Relaxed structures: Fm-3m BaF2(110) on I4/mmm Ba2ZrO4(001)

4 cells of BaF2(110) on 6 of Ba2ZrO4(001), with [001] along [1-10]; the film is strained by +1.9% and −3.9% in the plane and +1.2% along its normal. The learned potential PET-MAD placed the film on the substrate, for up to three pairs of terminations. DFT then relaxed up to 6 Å on each side of the interface, with the rest of the substrate held and the rest of the film rigid, and the same atoms of each slab alone.

The interface (72 Ba, 72 F, 72 O and 18 Zr atoms), relaxed in r2SCAN+rVV10:
234
Lattice="4.1816 4.1816 0 -12.5449 12.5449 0 0 0 51.2" pbc="T T F"
O -0.012 4.186 6.67
O 4.17 4.186 6.67
O -4.193 8.367 6.67
O -0.012 8.367 6.67
O -8.375 12.549 6.67
O -4.193 12.549 6.67
Ba -2.087 2.093 6.788
Ba 2.094 2.093 6.788
Ba -6.269 6.275 6.788
Ba -2.087 6.275 6.788
Ba -10.451 10.457 6.788
Ba -6.269 10.457 6.788
Zr -0.003 0.002 8.734
O -0.007 2.093 8.74
Zr -4.185 4.184 8.734
O -2.095 4.179 8.737
Zr -0.003 4.184 8.734
O 2.086 4.179 8.737
O -4.188 6.275 8.74
O -0.007 6.275 8.74
Zr -8.366 8.366 8.734
O -6.277 8.36 8.737
Zr -4.185 8.366 8.734
O -2.096 8.36 8.737
O -8.37 10.456 8.74
O -4.188 10.457 8.74
O -10.459 12.542 8.737
Zr -8.366 12.547 8.734
O -6.277 12.542 8.737
O -8.37 14.638 8.74
Ba 2.088 2.091 10.742
Ba -2.094 6.273 10.742
Ba 2.088 6.273 10.742
Ba -6.276 10.454 10.742
Ba -2.094 10.454 10.742
Ba -6.276 14.636 10.742
O -0.005 0.008 10.884
O -4.187 4.19 10.884
O -0.005 4.19 10.884
O -8.369 8.371 10.884
O -4.187 8.371 10.884
O -8.369 12.553 10.884
O -2.091 2.091 13.347
O 2.091 2.091 13.347
O -6.272 6.272 13.347
O -2.091 6.272 13.347
O -10.454 10.454 13.347
O -6.272 10.454 13.347
Ba 0 0 13.483
Ba -4.182 4.182 13.483
Ba 0 4.182 13.483
Ba -8.363 8.363 13.483
Ba -4.182 8.363 13.483
Ba -8.363 12.545 13.483
Zr -2.091 2.091 15.466
O 0 2.091 15.466
Zr 2.091 2.091 15.466
O -2.091 4.182 15.466
O 2.091 4.182 15.466
Zr -6.272 6.272 15.466
O -4.182 6.272 15.466
Zr -2.091 6.272 15.466
O 0 6.272 15.466
O -6.272 8.363 15.466
O -2.091 8.363 15.466
Zr -10.454 10.454 15.466
O -8.363 10.454 15.466
Zr -6.272 10.454 15.466
O -4.182 10.454 15.466
O -10.454 12.545 15.466
O -6.272 12.545 15.466
O -8.363 14.636 15.466
Ba 0 0 17.448
Ba -4.182 4.182 17.448
Ba 0 4.182 17.448
Ba -8.363 8.363 17.448
Ba -4.182 8.363 17.448
Ba -8.363 12.545 17.448
O -2.091 2.091 17.584
O 2.091 2.091 17.584
O -6.272 6.272 17.584
O -2.091 6.272 17.584
O -10.454 10.454 17.584
O -6.272 10.454 17.584
O 4.017 4.13 20.034
O -4.127 8.529 20.034
O 0.056 4.276 20.122
O 0.003 8.182 20.059
O -8.182 12.542 20.06
O -4.274 12.494 20.123
Ba 2.096 2.151 20.177
Ba 2.075 6.25 20.205
Ba -2.038 6.294 20.186
Ba -6.248 10.47 20.206
Ba -2.151 10.451 20.178
Ba -6.29 14.584 20.186
O -4.159 6.272 21.909
O -10.452 12.52 21.911
O 0.045 2.098 22.09
O -6.277 8.321 22.09
Zr 0.014 0.022 22.188
Zr -4.186 4.241 22.162
O -2.091 4.161 22.204
Zr -0.01 4.159 22.24
Zr -8.338 8.376 22.243
Zr -4.202 8.35 22.189
O -2.086 8.388 22.181
O -8.34 10.457 22.209
Zr -8.421 12.551 22.163
O -8.389 14.632 22.18
O 2.09 4.247 22.356
O -0.02 6.281 22.392
O -4.245 10.457 22.355
O -6.28 12.568 22.393
Ba 2.102 2.118 24.128
Ba -2.115 10.443 24.129
Ba -2.041 6.332 24.155
Ba 1.906 6.372 24.202
O -4.179 8.004 24.196
Ba -6.366 10.644 24.202
O -12.185 12.544 24.194
Ba -6.334 14.593 24.157
O -4.158 4.475 24.264
O -8.655 12.528 24.266
O -0.101 3.916 24.352
O -8.094 8.461 24.353
F 2.285 2.49 26.748
F -2.943 3.058 26.805
F -1.396 5.631 26.791
F -2.474 10.274 26.751
F -7.221 11.32 26.803
F -5.615 13.956 26.791
Ba -0.353 3.082 26.99
Ba -3.991 5.67 26.969
Ba -7.249 8.729 26.99
Ba -9.83 12.369 26.967
F 0.312 0.633 27.37
F -4.8 8.069 27.376
F -1.64 1.888 29.114
Ba 3.18 3.448 29.081
Ba -0.099 6.447 29.06
F -2.765 6.786 29.093
F -0.768 8.96 29.128
Ba -3.432 9.382 29.084
F -6.053 10.021 29.115
F -10.949 11.145 29.093
Ba -6.43 12.661 29.061
F -8.941 13.331 29.127
F 0.555 3.932 29.179
F -3.914 12.007 29.181
F 2.018 2.28 31.281
Ba -0.615 2.795 31.327
F -3.259 3.286 31.301
F -1.167 5.396 31.288
Ba -3.811 5.871 31.324
Ba -6.96 8.996 31.327
F -2.261 10.546 31.282
F -7.45 11.641 31.301
Ba -10.036 12.193 31.323
F -5.377 13.73 31.288
F -0.075 0.199 31.354
F -4.362 8.457 31.356
F -1.7 1.713 33.522
Ba 3.007 3.283 33.521
F 0.396 3.81 33.521
F -4.836 4.849 33.522
Ba -0.129 6.419 33.521
F -2.74 6.946 33.521
F -7.972 7.985 33.522
Ba -3.265 9.556 33.521
F -5.876 10.082 33.521
F -11.109 11.121 33.522
Ba -6.402 12.692 33.521
F -9.012 13.219 33.521
F -0.126 0.151 35.723
F 1.959 2.236 35.724
Ba -0.652 2.76 35.723
F -3.263 3.287 35.723
F -1.177 5.372 35.724
Ba -3.788 5.897 35.723
F -6.399 6.423 35.723
F -4.314 8.508 35.724
Ba -6.924 9.033 35.723
F -9.535 9.56 35.723
F -7.45 11.644 35.724
Ba -10.06 12.169 35.723
F -1.7 1.713 37.925
Ba 3.007 3.283 37.924
F 0.396 3.81 37.924
F -4.836 4.849 37.925
Ba -0.129 6.419 37.924
F -2.74 6.946 37.924
F -7.972 7.985 37.925
Ba -3.265 9.556 37.924
F -5.876 10.082 37.924
F -11.109 11.121 37.925
Ba -6.402 12.692 37.924
F -9.012 13.219 37.924
F -0.128 0.149 40.143
F 1.965 2.241 40.145
Ba -0.652 2.761 40.118
F -3.264 3.286 40.143
F -1.171 5.377 40.145
Ba -3.788 5.897 40.118
F -6.4 6.422 40.143
F -4.308 8.513 40.145
Ba -6.925 9.033 40.118
F -9.536 9.558 40.143
F -7.444 11.649 40.145
Ba -10.061 12.17 40.118
F -1.688 1.723 42.343
F 0.389 3.802 42.34
F -4.825 4.859 42.343
F -2.748 6.938 42.34
F -7.961 7.996 42.343
F -5.884 10.074 42.34
F -11.097 11.132 42.343
F -9.02 13.21 42.34
Ba 3.008 3.283 42.4
Ba -0.128 6.42 42.4
Ba -3.264 9.556 42.4
Ba -6.401 12.692 42.4
Ba -0.65 2.759 44.425
Ba -3.786 5.895 44.425
Ba -6.922 9.031 44.425
Ba -10.059 12.167 44.425
F -0.06 0.212 44.495
F 1.896 2.169 44.486
F -3.196 3.348 44.495
F -1.24 5.305 44.486
F -6.333 6.485 44.495
F -4.376 8.441 44.486
F -9.469 9.621 44.495
F -7.512 11.578 44.486

The strained slab of Fm-3m BaF2(110) alone (36 Ba and 72 F atoms), relaxed in r2SCAN+rVV10:
108
Lattice="4.1816 4.1816 0 -12.5449 12.5449 0 0 0 30.72" pbc="T T F"
F -0.073 0.211 6.602
F 1.901 2.185 6.605
F -3.209 3.348 6.602
F -1.236 5.321 6.604
F -6.346 6.484 6.601
F -4.372 8.457 6.604
F -9.482 9.62 6.602
F -7.508 11.594 6.604
Ba -0.654 2.766 6.655
Ba -3.791 5.903 6.655
Ba -6.927 9.039 6.656
Ba -10.062 12.175 6.656
F -1.693 1.728 8.746
Ba 3.005 3.29 8.694
F 0.385 3.806 8.746
F -4.829 4.865 8.746
Ba -0.132 6.426 8.693
F -2.751 6.942 8.746
F -7.965 8.001 8.746
Ba -3.268 9.562 8.693
F -5.888 10.078 8.747
F -11.101 11.137 8.747
Ba -6.404 12.698 8.695
F -9.024 13.215 8.747
F -0.131 0.155 10.947
F 1.959 2.244 10.946
F -3.267 3.291 10.947
F -1.178 5.38 10.946
F -6.403 6.427 10.947
F -4.314 8.517 10.947
F -9.54 9.563 10.947
F -7.45 11.653 10.947
Ba -0.655 2.767 10.969
Ba -3.791 5.903 10.969
Ba -6.927 9.039 10.969
Ba -10.063 12.176 10.969
F -1.703 1.719 13.16
Ba 3.004 3.289 13.159
F 0.393 3.816 13.159
F -4.839 4.855 13.16
Ba -0.132 6.426 13.159
F -2.743 6.953 13.159
F -7.976 7.992 13.16
Ba -3.269 9.562 13.159
F -5.879 10.089 13.159
F -11.112 11.128 13.16
Ba -6.405 12.698 13.159
F -9.016 13.225 13.159
F -0.13 0.157 15.361
F 1.956 2.242 15.362
Ba -0.655 2.767 15.361
F -3.266 3.294 15.361
F -1.18 5.378 15.362
Ba -3.791 5.903 15.361
F -6.402 6.43 15.361
F -4.317 8.514 15.362
Ba -6.927 9.039 15.361
F -9.538 9.566 15.361
F -7.453 11.65 15.362
Ba -10.064 12.175 15.361
F -1.703 1.719 17.564
Ba 3.004 3.289 17.563
F 0.393 3.816 17.563
F -4.839 4.855 17.564
Ba -0.132 6.426 17.563
F -2.743 6.953 17.563
F -7.976 7.992 17.564
Ba -3.269 9.562 17.563
F -5.879 10.089 17.563
F -11.112 11.128 17.564
Ba -6.405 12.698 17.563
F -9.016 13.225 17.563
F -0.131 0.156 19.782
F 1.962 2.247 19.783
Ba -0.655 2.767 19.756
F -3.267 3.292 19.782
F -1.175 5.383 19.783
Ba -3.792 5.904 19.756
F -6.403 6.428 19.782
F -4.311 8.519 19.783
Ba -6.928 9.04 19.756
F -9.54 9.564 19.782
F -7.447 11.656 19.783
Ba -10.064 12.176 19.756
F -1.692 1.73 21.981
Ba 3.005 3.29 22.038
F 0.386 3.808 21.979
F -4.828 4.866 21.981
Ba -0.131 6.426 22.038
F -2.751 6.944 21.979
F -7.964 8.002 21.981
Ba -3.268 9.562 22.038
F -5.887 10.08 21.979
F -11.1 11.138 21.981
Ba -6.404 12.698 22.038
F -9.023 13.217 21.979
F -0.063 0.219 24.133
F 1.893 2.175 24.125
Ba -0.653 2.765 24.063
F -3.2 3.355 24.133
F -1.243 5.311 24.125
Ba -3.789 5.901 24.063
F -6.336 6.491 24.133
F -4.379 8.448 24.125
Ba -6.926 9.037 24.063
F -9.472 9.627 24.133
F -7.516 11.584 24.125
Ba -10.062 12.174 24.063
